Relaxed structures from a DFT study of N on O's site in a stack of amorphous Al2O3 between Pt(111) electrodes

They can include metastable forms and reference structures, such as a clean host or a free molecule. Learned potentials proposed many of the starting structures, and made any amorphous part.

A periodic cell (Al58NO86Pt75), relaxed in r2SCAN:
220
Lattice="10.0476 0 0 0.3865 10.0402 0 0.6893 0.0438 27.5804" pbc="T T T"
Pt 5.083 0.453 -0.003
Pt 5.821 3.07 0.04
Pt 8.687 3.842 0.022
Pt 10.185 9.206 0.039
Pt 7.867 1.128 0.1
Pt 0.504 1.796 0.118
Pt 3.114 2.492 0.113
Pt 1.285 4.488 0.06
Pt 6.629 5.794 0.06
Pt 2.029 7.185 0.062
Pt 4.681 7.84 0.166
Pt 8.182 5.377 2.238
Pt 6.562 0.018 2.272
Pt 7.415 2.703 2.311
Pt 5.447 4.678 2.282
Pt 6.219 7.377 2.313
Pt 8.915 8.065 2.262
Pt 9.339 0.676 2.382
Pt 2.005 1.346 2.447
Pt 4.701 2.026 2.375
Pt 10.126 3.363 2.366
Pt 2.763 4.014 2.419
Pt 0.817 6.046 2.362
Pt 3.501 6.682 2.391
Pt 1.59 8.721 2.393
Pt 4.264 9.402 2.409
Pt 6.992 4.217 4.536
Pt 7.745 6.909 4.495
Pt 8.519 9.598 4.541
Pt 6.228 1.553 4.622
Pt 8.971 2.233 4.592
Pt 4.289 3.573 4.641
Pt 9.682 4.92 4.572
Pt 2.323 5.627 4.622
Pt 5.038 6.269 4.568
Pt 10.424 7.621 4.6
Pt 5.826 8.951 4.6
Pt 0.828 0.251 4.681
Pt 3.512 0.921 4.725
Pt 1.6 2.928 4.74
Pt 3.098 8.301 4.689
Pt 6.569 5.808 6.726
Pt 7.787 1.126 6.816
Pt 8.549 3.767 6.785
Pt 3.859 5.165 6.822
Pt 9.267 6.503 6.787
Pt 7.37 8.531 6.787
Pt 5.808 3.107 6.866
Pt 1.182 4.525 6.905
Pt 1.901 7.193 6.923
Pt 4.68 7.867 6.871
Pt 10.095 9.208 6.855
Pt 5.048 0.489 6.981
Pt 0.499 1.83 6.993
Pt 3.159 2.436 7.107
Pt 2.715 9.835 7.064
Pt 8.12 5.358 8.988
Pt 6.245 7.341 9.038
Pt 8.928 8.141 9.037
Pt 7.35 2.709 9.132
Pt 5.438 4.693 9.052
Pt 3.517 6.763 9.107
Pt 6.623 0.042 9.224
Pt 9.259 0.784 9.153
Pt 10.004 3.432 9.215
Pt 2.723 4.131 9.192
Pt 0.765 6.141 9.186
Pt 4.278 9.441 9.248
Pt 1.58 8.903 9.339
Pt 1.945 1.546 9.546
Pt 4.701 2.064 9.532
O 6.608 7.248 11.066
Al 3.554 5.523 11.261
O 10.289 6.121 11.327
Al 6.462 8.963 11.341
N 4.995 2.161 11.445
Al 9.296 4.641 11.351
O 1.257 8.881 11.398
O 2.048 1.471 11.659
O 7.587 4.644 11.912
O 4.821 9.342 11.904
O 5.138 5.011 11.965
Al 6.455 3.224 12.093
Al 1.302 7.261 12.107
O 2.745 4.246 12.217
O 3.039 7 12.168
O 10.065 3.489 12.417
Al 6.56 6.143 12.427
Al 1.023 0.234 12.549
Al 3.919 0.988 12.544
O 7.756 2.026 12.46
O 7.608 9.134 12.667
Al 1.647 3.162 13.118
Al 4.05 8.186 13.134
Al 4.213 4.039 13.25
O 9.896 9.75 13.344
Al 7.142 0.683 13.434
O 5.479 7.144 13.508
Al 8.914 8.131 13.542
O 3.025 9.897 13.479
Al 9.068 2.552 13.602
O 8.033 6.533 13.568
O 5.756 3.354 13.8
O 0.68 7.401 13.775
O 5.464 0.808 13.893
O 3.345 2.334 13.887
O 0.767 1.691 13.958
O 3.908 5.18 14.515
O 8.79 3.858 14.75
O 1.475 4.089 14.741
O 8.137 1.346 14.832
O 3.469 7.773 14.856
Al 2.245 0.9 15.028
Al 8 5.418 14.953
Al 5.094 2.154 15.055
Al 1.751 7.935 15.116
Al 9.403 0.054 15.163
Al 4.955 6.623 15.184
O 8.644 8.667 15.234
O 1.44 9.611 15.482
O 6.402 5.462 15.709
Al 2.861 4.589 15.808
O 3.971 0.821 15.967
Al 10.184 4.177 15.966
O 9.275 5.783 16.131
O 5.891 8.067 16.101
O 6.341 2.72 16.438
O 4.048 3.328 16.43
Al 7.515 8.631 16.553
O 1.829 1.657 16.714
Al 7.917 1.966 16.819
O 4.075 5.875 16.767
O 1.442 7.26 16.752
Al 5.02 9.458 16.844
O 9.096 0.516 16.893
Al 5.527 4.411 16.869
O 1.58 4.529 17.096
O 9.47 2.965 17.164
Al 9.875 6.805 17.385
O 6.724 9.981 17.43
Al 3.371 2.014 17.506
Al 10.394 1.45 17.571
Al 3.001 6.967 17.61
O 3.757 8.563 17.744
O 8.592 7.995 17.819
O 4.269 0.678 18.534
O 5.823 4.828 18.616
O 7.613 1.94 18.697
Al 1.549 4.578 18.849
O 10.028 5.825 18.8
Al 6.136 0.94 19.026
O 2.913 2.921 19.003
O 2.601 6.04 19.058
O 10.398 1.184 19.31
Al 3.901 9.192 19.448
Al 8.128 8.417 19.492
Al 9.095 2.513 19.811
Al 5.786 6.251 19.818
O 7.467 6.808 19.855
O 2.192 8.659 19.941
Al 6.338 3.738 19.956
O 4.581 7.511 19.963
O 10.588 3.726 20.095
O 8.063 4.003 20.12
Al 8.881 5.571 20.099
O 5.413 2.276 20.162
O 7.023 9.693 20.197
Al 3.618 2.059 20.439
O 9.41 9.084 20.43
Al 0.918 9.839 20.476
Al 2.799 6.972 20.571
O 3.579 0.254 20.931
O 5.766 5.026 21.145
O 8.656 1.61 21.288
O 2.268 5.519 21.525
O 9.535 6.135 21.549
Al 7.749 0.079 21.65
Al 1.272 4.024 21.703
O 2.664 2.789 21.762
O 1.124 0.068 22.158
O 3.184 7.648 22.212
Al 3.155 9.395 22.272
O 10.025 3.438 22.8
Al 8.911 7.032 22.846
O 8.653 8.849 22.831
Al 8.515 2.387 22.907
Al 6.157 5.196 22.878
O 7.048 1.149 23.098
Al 2.904 6.05 23.14
O 7.133 6.704 23.18
O 7.418 3.94 23.342
Al 3.084 2.883 23.506
O 4.73 2.681 23.627
O 4.616 5.598 23.731
O 2.164 4.434 23.768
Al 1.085 0.523 23.975
O 9.371 1.191 24.041
O 3.319 9.873 23.96
O 9.868 6.646 24.224
Al 5.973 1.803 24.386
Al 10.77 3.574 24.415
Al 9.076 9.612 24.394
O 1.768 2.106 24.455
O 2.59 6.857 24.728
Al 6.901 7.401 24.83
O 10.783 9.13 24.82
Al 7.765 4.237 25.096
O 5.189 7.868 25.066
Al 0.97 7.393 25.268
Al 4.392 9.493 25.327
O 5.386 0.512 25.416
Al 4.196 6.364 25.378
O 7.968 8.676 25.395
O 9.441 3.902 25.467
O 6.791 2.867 25.579
O 7.12 5.804 25.561
Pt 4.56 5.209 27.506
Pt 10.146 6.588 27.531
Pt 8.163 8.559 27.538
Pt 3.456 9.9 27.565

A periodic cell (Al58NO86Pt75), relaxed in r2SCAN:
220
Lattice="10.0476 0 0 0.3865 10.0402 0 0.6893 0.0438 27.5804" pbc="T T T"
Pt 5.079 0.461 -0.003
Pt 5.815 3.083 0.042
Pt 8.683 3.85 0.023
Pt 10.177 9.214 0.04
Pt 7.858 1.137 0.101
Pt 0.496 1.803 0.12
Pt 3.107 2.5 0.116
Pt 1.277 4.496 0.061
Pt 6.622 5.804 0.059
Pt 2.019 7.193 0.059
Pt 4.673 7.847 0.164
Pt 8.163 5.383 2.24
Pt 6.54 0.025 2.271
Pt 7.393 2.709 2.314
Pt 5.428 4.684 2.28
Pt 6.199 7.382 2.314
Pt 8.894 8.071 2.264
Pt 9.318 0.681 2.383
Pt 1.984 1.351 2.448
Pt 4.679 2.033 2.38
Pt 10.106 3.369 2.365
Pt 2.744 4.02 2.422
Pt 0.798 6.053 2.361
Pt 3.483 6.687 2.39
Pt 1.57 8.725 2.392
Pt 4.244 9.408 2.408
Pt 6.958 4.221 4.538
Pt 7.718 6.911 4.498
Pt 8.491 9.604 4.54
Pt 6.197 1.559 4.625
Pt 8.94 2.241 4.588
Pt 9.655 4.925 4.571
Pt 2.298 5.633 4.62
Pt 5.011 6.272 4.57
Pt 10.397 7.625 4.6
Pt 5.799 8.956 4.599
Pt 0.797 0.254 4.678
Pt 3.479 0.929 4.728
Pt 1.573 2.934 4.741
Pt 4.257 3.576 4.651
Pt 3.074 8.307 4.686
Pt 6.533 5.809 6.729
Pt 7.749 1.137 6.818
Pt 8.508 3.778 6.784
Pt 3.825 5.172 6.826
Pt 9.234 6.512 6.788
Pt 7.34 8.539 6.787
Pt 5.76 3.111 6.878
Pt 1.149 4.535 6.901
Pt 1.871 7.204 6.917
Pt 4.653 7.876 6.871
Pt 10.063 9.218 6.856
Pt 5.017 0.496 6.973
Pt 0.453 1.844 6.977
Pt 3.115 2.429 7.142
Pt 2.675 9.844 7.061
Pt 8.081 5.374 8.987
Pt 6.208 7.352 9.039
Pt 8.898 8.162 9.038
Pt 9.221 0.806 9.148
Pt 7.299 2.724 9.135
Pt 5.395 4.699 9.062
Pt 3.482 6.789 9.108
Pt 6.588 0.057 9.226
Pt 9.957 3.456 9.209
Pt 2.686 4.162 9.192
Pt 0.731 6.166 9.177
Pt 4.25 9.464 9.229
Pt 1.559 8.939 9.343
Pt 1.884 1.602 9.569
Pt 4.648 2.065 9.579
O 6.619 7.225 11.06
Al 3.559 5.506 11.257
O 10.274 6.146 11.316
Al 6.5 8.94 11.332
Al 9.284 4.662 11.356
O 1.255 8.892 11.403
N 4.999 2.135 11.489
O 1.773 1.604 11.644
O 7.577 4.634 11.907
O 5.136 4.999 11.964
O 4.888 9.317 11.959
Al 6.469 3.201 12.107
Al 1.307 7.268 12.095
O 2.748 4.238 12.213
O 3.045 6.995 12.15
Al 6.563 6.124 12.427
Al 1 0.253 12.544
O 7.784 2.019 12.48
O 10.036 3.554 12.459
Al 4.115 0.929 12.692
O 7.632 9.106 12.664
Al 1.632 3.121 13.039
Al 4.068 8.155 13.121
Al 4.213 4.014 13.248
Al 7.23 0.649 13.449
O 9.877 9.766 13.353
O 3.047 9.936 13.432
O 5.492 7.117 13.511
Al 9.081 2.574 13.628
O 8.047 6.519 13.57
Al 8.931 8.114 13.552
O 5.771 3.352 13.812
O 0.693 7.411 13.768
O 5.547 0.798 13.945
O 3.382 2.306 13.889
O 0.758 1.699 13.983
O 3.921 5.17 14.509
O 1.492 4.06 14.731
O 8.784 3.856 14.789
O 3.484 7.777 14.836
O 8.162 1.354 14.866
Al 2.261 0.93 15.007
Al 8.012 5.422 14.968
Al 5.147 2.168 15.095
Al 1.769 7.938 15.111
Al 9.433 0.061 15.177
Al 4.966 6.615 15.185
O 8.66 8.672 15.24
O 1.473 9.616 15.456
O 6.416 5.467 15.723
Al 2.869 4.574 15.792
O 3.999 0.827 15.968
Al 10.207 4.178 15.962
O 9.301 5.794 16.127
O 5.902 8.07 16.096
O 4.072 3.33 16.435
O 6.367 2.729 16.462
Al 7.526 8.629 16.555
O 1.852 1.656 16.714
O 1.459 7.272 16.75
Al 7.95 1.97 16.823
O 4.09 5.88 16.762
Al 5.035 9.459 16.846
O 9.136 0.513 16.907
Al 5.536 4.426 16.884
O 1.6 4.539 17.091
O 9.498 2.971 17.18
Al 9.893 6.814 17.385
O 6.74 9.978 17.434
Al 3.39 2.014 17.508
Al 10.425 1.458 17.583
Al 3.016 6.967 17.609
O 3.772 8.563 17.745
O 8.605 7.996 17.82
O 4.285 0.68 18.536
O 5.828 4.841 18.628
O 7.639 1.931 18.699
Al 1.559 4.585 18.845
O 10.044 5.833 18.799
Al 6.153 0.945 19.026
O 2.925 2.922 19.002
O 2.616 6.044 19.059
O 10.42 1.193 19.322
Al 3.913 9.198 19.449
Al 8.139 8.424 19.492
Al 9.105 2.517 19.809
Al 5.798 6.263 19.827
O 7.479 6.814 19.858
O 2.204 8.664 19.942
Al 6.343 3.751 19.968
O 4.593 7.521 19.969
O 10.597 3.737 20.094
O 8.07 4.008 20.116
Al 8.894 5.575 20.098
O 5.426 2.283 20.16
O 7.032 9.697 20.2
Al 3.628 2.066 20.441
O 9.421 9.092 20.43
Al 0.93 9.844 20.478
Al 2.809 6.978 20.572
O 3.587 0.262 20.933
O 5.773 5.037 21.153
O 8.661 1.619 21.29
O 2.274 5.528 21.527
Al 7.759 0.086 21.649
O 9.541 6.139 21.551
Al 1.278 4.032 21.703
O 2.671 2.798 21.761
O 1.131 0.074 22.161
O 3.193 7.655 22.214
Al 3.162 9.402 22.274
O 10.031 3.446 22.8
Al 8.915 7.039 22.847
O 8.661 8.856 22.831
Al 8.521 2.395 22.908
Al 6.161 5.204 22.886
O 7.055 1.154 23.102
Al 2.909 6.058 23.141
O 7.137 6.714 23.182
O 7.423 3.947 23.345
Al 3.089 2.892 23.506
O 4.736 2.69 23.624
O 4.619 5.606 23.736
O 2.169 4.443 23.77
Al 1.091 0.53 23.976
O 9.378 1.2 24.042
O 3.323 9.88 23.962
O 9.868 6.653 24.229
Al 5.976 1.811 24.387
Al 10.775 3.582 24.416
Al 9.078 9.622 24.394
O 1.773 2.113 24.456
O 2.592 6.866 24.728
Al 6.904 7.41 24.832
O 10.785 9.138 24.822
Al 7.767 4.243 25.099
O 5.191 7.877 25.069
Al 0.972 7.401 25.269
Al 4.392 9.501 25.331
O 5.383 0.523 25.418
Al 4.197 6.373 25.38
O 7.968 8.688 25.394
O 9.443 3.906 25.468
O 6.79 2.875 25.582
O 7.118 5.81 25.561
Pt 4.551 5.216 27.509
Pt 10.135 6.595 27.533
Pt 8.156 8.569 27.537
Pt 3.449 9.908 27.565

A periodic cell (Al58NO86Pt75), relaxed in r2SCAN:
220
Lattice="10.0476 0 0 0.3865 10.0402 0 0.6893 0.0438 27.5804" pbc="T T T"
Pt 5.79 3.097 0.034
Pt 8.667 3.876 0.023
Pt 1.255 4.52 0.019
Pt 6.595 5.817 0.041
Pt 1.999 7.225 0.033
Pt 10.141 9.239 0.036
Pt 7.836 1.161 0.113
Pt 0.471 1.831 0.11
Pt 3.08 2.527 0.081
Pt 4.647 7.876 0.145
Pt 8.146 5.428 2.225
Pt 6.549 0.058 2.284
Pt 4.68 2.061 2.349
Pt 7.386 2.746 2.328
Pt 5.412 4.72 2.256
Pt 0.787 6.107 2.317
Pt 6.199 7.424 2.287
Pt 8.896 8.122 2.257
Pt 9.311 0.735 2.396
Pt 1.975 1.394 2.41
Pt 10.087 3.423 2.36
Pt 2.725 4.065 2.366
Pt 3.472 6.732 2.367
Pt 1.568 8.775 2.369
Pt 4.245 9.44 2.381
Pt 6.962 4.304 4.521
Pt 9.63 5.012 4.542
Pt 5.018 6.334 4.53
Pt 7.728 7.01 4.476
Pt 6.201 1.616 4.629
Pt 8.921 2.316 4.632
Pt 4.249 3.642 4.576
Pt 2.284 5.691 4.573
Pt 10.402 7.708 4.581
Pt 5.807 9.006 4.593
Pt 8.497 9.685 4.582
Pt 0.792 0.323 4.658
Pt 3.481 0.978 4.652
Pt 1.539 3 4.679
Pt 3.072 8.359 4.665
Pt 6.545 5.949 6.692
Pt 5.76 3.246 6.812
Pt 8.469 3.897 6.814
Pt 1.111 4.625 6.828
Pt 3.811 5.288 6.77
Pt 9.231 6.665 6.759
Pt 7.313 8.688 6.832
Pt 5.013 0.592 6.94
Pt 7.706 1.249 6.9
Pt 1.854 7.281 6.891
Pt 4.643 7.962 6.851
Pt 10.065 9.344 6.878
Pt 0.446 1.941 6.963
Pt 3.114 2.569 6.973
Pt 2.686 9.938 6.993
Pt 5.344 4.939 8.986
Pt 8.096 5.619 8.953
Pt 6.166 7.565 9.046
Pt 7.329 3.017 9.139
Pt 2.615 4.288 9.133
Pt 3.444 6.957 9.109
Pt 8.829 8.349 9.052
Pt 9.223 0.949 9.171
Pt 9.979 3.602 9.172
Pt 0.725 6.315 9.152
Pt 4.235 9.64 9.194
Pt 4.493 2.333 9.332
Pt 1.517 9.025 9.322
Pt 1.87 1.649 9.41
Pt 6.543 0.315 9.552
N 6.092 2.116 10.472
O 6.609 7.239 11.078
Al 3.607 5.455 11.169
O 10.33 6.137 11.324
Al 9.47 4.592 11.368
O 1.342 8.906 11.426
Al 6.448 8.922 11.439
O 2.202 1.458 11.863
O 7.746 4.643 11.884
O 5.229 4.966 11.876
Al 6.733 3.181 12.003
O 4.805 9.293 12.026
O 3.085 6.912 12.148
Al 1.36 7.263 12.075
O 2.871 4.184 12.207
Al 6.644 6.096 12.398
O 7.937 1.959 12.494
O 10.2 3.423 12.454
Al 1.064 0.21 12.613
O 7.646 9.072 12.726
Al 3.813 0.804 12.773
Al 1.797 3.058 13.107
Al 4.341 4.065 13.209
Al 4.085 8.025 13.158
Al 7.244 0.641 13.445
O 9.927 9.732 13.4
O 5.534 7.039 13.523
O 5.864 3.261 13.601
O 8.082 6.486 13.583
Al 8.966 8.076 13.563
O 2.99 9.789 13.638
Al 9.206 2.499 13.655
O 5.514 0.797 13.788
O 0.727 7.372 13.755
O 3.513 2.326 13.876
O 0.84 1.637 14.086
O 4.051 5.071 14.564
O 1.569 4.037 14.746
O 8.86 3.818 14.753
O 8.166 1.295 14.885
O 3.492 7.638 14.861
Al 5.119 2.122 14.994
Al 8.064 5.373 14.963
Al 1.776 7.843 15.127
Al 2.21 0.75 15.182
Al 5.03 6.559 15.22
Al 9.799 10.024 15.229
O 8.679 8.593 15.264
O 1.418 9.489 15.591
O 6.474 5.412 15.736
Al 2.926 4.529 15.828
O 3.999 0.752 15.927
Al 10.257 4.131 15.967
O 9.341 5.736 16.132
O 5.917 8.028 16.113
O 6.371 2.688 16.356
O 4.081 3.263 16.474
Al 7.544 8.577 16.576
O 1.864 1.544 16.812
Al 7.935 1.929 16.804
O 4.128 5.82 16.788
O 1.487 7.162 16.76
O 9.101 0.466 16.948
Al 5.567 4.358 16.875
Al 5.055 9.432 16.868
O 9.504 2.917 17.149
O 1.633 4.449 17.117
Al 9.91 6.759 17.4
O 6.765 9.944 17.431
Al 10.393 1.409 17.619
Al 3.4 1.986 17.562
Al 3.046 6.916 17.619
O 3.78 8.523 17.738
O 8.621 7.941 17.837
O 4.31 0.628 18.509
O 5.857 4.777 18.616
O 7.601 1.953 18.687
O 10.055 5.775 18.81
Al 1.573 4.541 18.871
Al 6.158 0.909 19.034
O 2.941 2.882 19.048
O 2.632 5.999 19.065
O 10.395 1.167 19.35
Al 3.914 9.159 19.448
Al 8.146 8.38 19.508
Al 9.114 2.499 19.843
Al 5.801 6.209 19.818
O 7.479 6.771 19.858
O 2.203 8.632 19.929
Al 6.363 3.692 19.962
O 4.6 7.479 19.955
O 10.607 3.698 20.117
O 8.083 3.981 20.143
Al 8.901 5.545 20.111
O 5.427 2.234 20.177
O 7.039 9.663 20.199
O 9.424 9.055 20.438
Al 3.636 2.044 20.494
Al 0.929 9.805 20.488
Al 2.813 6.947 20.57
O 3.588 0.23 20.924
O 5.77 4.987 21.14
O 8.641 1.594 21.297
O 2.276 5.5 21.522
O 9.555 6.132 21.549
Al 7.745 0.065 21.664
Al 1.281 4.008 21.734
O 2.663 2.764 21.793
O 1.131 0.049 22.16
O 3.195 7.635 22.202
Al 3.162 9.38 22.278
O 10.017 3.424 22.809
Al 8.913 7.02 22.846
O 8.655 8.836 22.834
Al 8.507 2.376 22.918
Al 6.153 5.182 22.874
O 7.04 1.136 23.103
Al 2.905 6.038 23.135
O 7.132 6.694 23.158
O 7.413 3.929 23.339
Al 3.08 2.873 23.535
O 4.729 2.675 23.625
O 4.611 5.587 23.72
O 2.148 4.424 23.759
Al 1.086 0.514 23.98
O 9.369 1.178 24.04
O 3.321 9.876 23.956
O 9.862 6.637 24.227
Al 5.97 1.799 24.391
Al 10.759 3.567 24.431
Al 9.077 9.6 24.4
O 1.758 2.098 24.472
O 2.586 6.852 24.709
Al 6.892 7.404 24.807
O 10.784 9.12 24.816
O 5.181 7.875 25.021
Al 7.75 4.239 25.095
Al 0.971 7.383 25.266
Al 4.388 9.491 25.328
O 5.379 0.513 25.418
Al 4.195 6.375 25.362
O 7.953 8.677 25.387
O 9.421 3.9 25.467
O 7.097 5.807 25.539
O 6.783 2.867 25.578
Pt 4.533 5.244 27.489
Pt 10.111 6.619 27.516
Pt 8.124 8.581 27.537
Pt 3.417 9.934 27.54
Pt 5.734 0.53 27.574

A periodic cell (Al58NO86Pt75), relaxed in r2SCAN:
220
Lattice="10.0476 0 0 0.3865 10.0402 0 0.6893 0.0438 27.5804" pbc="T T T"
Pt 5.824 3.057 0.024
Pt 8.695 3.825 0.008
Pt 1.287 4.472 0.011
Pt 6.635 5.786 0.047
Pt 2.036 7.168 0.045
Pt 10.193 9.191 0.001
Pt 7.879 1.111 0.068
Pt 0.507 1.782 0.07
Pt 3.116 2.479 0.061
Pt 4.686 7.829 0.147
Pt 8.177 5.351 2.222
Pt 8.913 8.036 2.216
Pt 6.945 10.027 2.234
Pt 9.326 0.652 2.346
Pt 4.695 1.999 2.321
Pt 7.408 2.677 2.288
Pt 10.117 3.338 2.333
Pt 5.437 4.651 2.265
Pt 0.814 6.015 2.322
Pt 6.219 7.341 2.299
Pt 1.994 1.318 2.375
Pt 2.751 3.989 2.365
Pt 3.502 6.652 2.383
Pt 1.584 8.688 2.355
Pt 4.261 9.367 2.369
Pt 6.996 4.2 4.519
Pt 9.672 4.886 4.543
Pt 7.752 6.869 4.475
Pt 8.507 9.553 4.502
Pt 0.801 0.215 4.598
Pt 3.504 0.877 4.613
Pt 6.224 1.509 4.561
Pt 8.936 2.206 4.57
Pt 4.281 3.544 4.585
Pt 2.321 5.578 4.596
Pt 5.048 6.213 4.57
Pt 10.423 7.579 4.56
Pt 5.825 8.888 4.557
Pt 1.569 2.901 4.658
Pt 3.092 8.247 4.651
Pt 9.271 6.445 6.748
Pt 7.764 1.078 6.801
Pt 5.821 3.052 6.784
Pt 8.545 3.718 6.791
Pt 3.886 5.099 6.833
Pt 6.57 5.757 6.758
Pt 4.672 7.802 6.836
Pt 7.365 8.481 6.754
Pt 10.078 9.151 6.799
Pt 5.04 0.43 6.87
Pt 0.467 1.785 6.888
Pt 3.159 2.406 6.925
Pt 1.19 4.465 6.869
Pt 1.901 7.125 6.886
Pt 2.702 9.789 6.917
Pt 8.174 5.315 8.989
Pt 6.247 7.28 9.029
Pt 8.915 8.047 8.994
Pt 9.283 0.665 9.089
Pt 7.419 2.586 9.139
Pt 5.446 4.565 9.085
Pt 3.523 6.671 9.067
Pt 4.268 9.37 9.129
Pt 10.049 3.338 9.205
Pt 2.701 3.991 9.178
Pt 0.791 6.036 9.158
Pt 1.574 8.763 9.223
Pt 6.965 9.999 9.194
Pt 1.947 1.392 9.273
Pt 4.588 1.895 9.502
N 5.925 3.057 10.341
O 6.581 7.334 11.075
Al 3.579 5.463 11.177
O 10.402 6.026 11.334
O 1.323 8.775 11.313
Al 9.393 4.578 11.352
Al 6.388 9.038 11.352
O 2.075 1.487 11.93
O 7.709 4.799 11.97
O 5.215 5.115 11.997
O 4.747 9.352 11.995
Al 6.532 3.482 12.108
Al 1.346 7.2 12.122
O 3.077 6.895 12.208
O 2.872 4.154 12.258
Al 1.042 0.101 12.431
O 10.106 3.397 12.447
O 7.67 2.151 12.471
Al 6.647 6.287 12.457
O 7.572 9.241 12.668
Al 3.683 0.829 12.791
Al 1.692 3.066 13.167
Al 4.038 8.102 13.182
Al 4.264 4.347 13.302
O 9.933 9.837 13.26
Al 7.033 0.79 13.41
Al 8.944 8.259 13.538
O 8.071 6.671 13.605
O 5.515 7.169 13.575
O 2.862 9.726 13.562
Al 9.033 2.582 13.654
O 5.601 3.325 13.69
O 5.32 0.886 13.779
O 0.725 7.48 13.766
O 3.187 2.173 14.083
O 0.566 1.75 14.342
O 3.906 5.292 14.634
O 8.761 3.943 14.733
O 1.496 4.149 14.732
O 8.019 1.381 14.797
O 3.521 7.792 14.942
Al 8.037 5.526 14.968
Al 9.46 0.237 15.097
Al 4.952 2.179 15.062
Al 1.785 7.995 15.136
Al 2.149 0.929 15.158
O 8.717 8.789 15.214
Al 5.029 6.716 15.293
O 1.403 9.62 15.603
O 6.426 5.497 15.701
Al 10.181 4.202 15.946
Al 2.836 4.616 15.857
O 3.999 0.824 16.031
O 9.316 5.839 16.133
O 5.991 8.143 16.155
O 6.301 2.774 16.386
O 4.02 3.355 16.445
Al 7.63 8.774 16.56
O 1.845 1.655 16.838
Al 7.862 2.029 16.83
O 1.496 7.254 16.757
O 9.041 0.61 16.866
Al 5.526 4.451 16.875
O 4.161 5.909 16.863
Al 5.086 9.504 16.923
O 1.567 4.534 17.12
O 9.44 3.025 17.156
Al 9.919 6.853 17.39
O 6.406 0.038 17.454
Al 10.35 1.501 17.583
Al 3.397 2.031 17.573
Al 3.045 7.005 17.635
O 8.661 8.064 17.826
O 3.809 8.588 17.777
O 4.326 0.678 18.569
O 5.876 4.824 18.616
O 7.565 2.07 18.727
O 10.029 5.857 18.804
Al 1.512 4.656 18.865
Al 6.151 0.98 19.076
O 2.982 2.929 19.06
O 2.592 6.083 19.07
O 10.358 1.22 19.317
Al 8.152 8.449 19.497
Al 3.933 9.211 19.484
Al 9.119 2.567 19.847
Al 5.799 6.249 19.814
O 7.473 6.842 19.835
Al 6.399 3.722 19.938
O 4.593 7.512 19.989
O 2.213 8.699 19.954
O 10.622 3.746 20.104
Al 8.881 5.631 20.11
O 5.446 2.288 20.231
O 8.106 4.053 20.174
O 7.048 9.717 20.21
O 9.427 9.112 20.446
Al 3.658 2.088 20.501
Al 0.928 9.875 20.479
Al 2.809 6.996 20.586
O 3.609 0.273 20.962
O 5.793 5.027 21.133
O 8.658 1.641 21.298
O 2.29 5.531 21.53
O 9.569 6.21 21.534
Al 7.769 0.1 21.662
Al 1.303 4.033 21.715
O 2.674 2.798 21.802
O 1.13 0.108 22.161
O 3.176 7.674 22.225
Al 3.152 9.42 22.281
O 10.039 3.466 22.802
O 8.667 8.87 22.84
Al 8.524 2.413 22.916
Al 6.17 5.208 22.861
Al 8.931 7.06 22.852
O 7.061 1.157 23.104
Al 2.915 6.068 23.143
O 7.152 6.715 23.165
O 7.425 3.951 23.336
Al 3.092 2.904 23.543
O 4.736 2.691 23.643
O 4.628 5.609 23.717
O 2.175 4.459 23.784
Al 1.089 0.551 23.982
O 9.378 1.214 24.047
O 3.318 9.9 23.964
O 9.887 6.65 24.225
Al 5.981 1.804 24.383
Al 10.776 3.608 24.423
Al 9.08 9.637 24.401
O 1.766 2.132 24.477
O 2.609 6.879 24.729
Al 6.906 7.407 24.813
O 10.788 9.147 24.811
O 5.197 7.875 25.041
Al 7.758 4.246 25.089
Al 0.986 7.411 25.262
Al 4.397 9.493 25.313
O 5.399 0.504 25.399
Al 4.215 6.37 25.368
O 7.975 8.676 25.383
O 9.431 3.912 25.459
O 7.105 5.809 25.545
O 6.805 2.863 25.569
Pt 5.78 0.481 27.545
Pt 4.566 5.197 27.486
Pt 10.148 6.567 27.508
Pt 8.173 8.543 27.513
Pt 3.459 9.882 27.538
